Relaxed surfaces of C6Ba2F3 (P-3m1)

Miller indices refer to the conventional cell with roughly a = 4.3 Å, c = 8.9 Å. A slab's termination, or an adsorbate's site, needn't be the most stable one. Unless it was free, the lattice is the bulk crystal's, which may come from another functional.

A (0001) slab (4 Ba, 12 C and 6 F atoms), relaxed in r2SCAN with the first 9 atoms held:
22
Lattice="4.3369 0 0 -2.1684 3.7559 0 0 0 30.4069" pbc="T T F"
F 0 0 12.263
F 0 2.504 13.5
Ba 2.168 1.252 13.781
C 1.446 0 16.626
C 2.891 0 16.626
C -0.723 1.252 16.626
C 0.723 1.252 16.626
C -1.446 2.504 16.626
C 1.446 2.504 16.626
C 1.446 0 7.875
C 2.891 0 7.875
C -0.723 1.252 7.875
C 0.723 1.252 7.875
C -1.446 2.504 7.875
C 1.446 2.504 7.875
Ba 0 2.504 10.764
F 2.168 1.252 10.997
Ba 0 2.504 19.186
F 2.168 1.252 20.033
F 0 0 21.609
Ba 2.168 1.252 22.629
F 0 2.504 23.438

A (0001) slab (8 Ba, 24 C and 12 F atoms), relaxed in r2SCAN:
44
Lattice="4.3369 0 0 0 7.5117 0 0 0 33.2514" pbc="T T F"
F 2.168 5.907 8.635
F 0 2.665 8.699
F 0 7.511 9.226
Ba 2.168 1.166 9.348
Ba 0 5.043 9.492
C 0.724 1.244 12.247
C 3.612 1.244 12.247
C 1.446 2.495 12.238
C 2.891 2.495 12.238
C 0.724 3.748 12.261
C 3.613 3.748 12.261
C 1.447 5.001 12.277
C 2.89 5.001 12.277
C 0.724 6.254 12.281
C 3.613 6.254 12.281
C 1.446 7.505 12.262
C 2.891 7.505 12.262
Ba 0 2.501 15.1
Ba 2.168 6.261 15.114
F 2.168 1.256 15.389
F 0 5.003 15.388
F 2.168 3.757 16.631
F 0 7.51 16.621
F 0 2.499 17.862
F 2.168 6.264 17.863
Ba 0 5.007 18.138
Ba 2.168 1.255 18.151
C 1.445 0.007 20.99
C 2.892 0.007 20.99
C 0.723 1.261 21.014
C 3.614 1.261 21.014
C 1.444 2.512 21.004
C 2.893 2.512 21.004
C 0.723 3.762 20.989
C 3.614 3.762 20.989
C 1.445 5.014 20.97
C 2.892 5.014 20.97
C 0.722 6.266 20.974
C 3.615 6.266 20.974
Ba 2.168 6.224 23.76
Ba 0 2.59 23.903
F 2.168 3.757 24.025
F 2.168 1.09 24.552
F 0 5.36 24.617
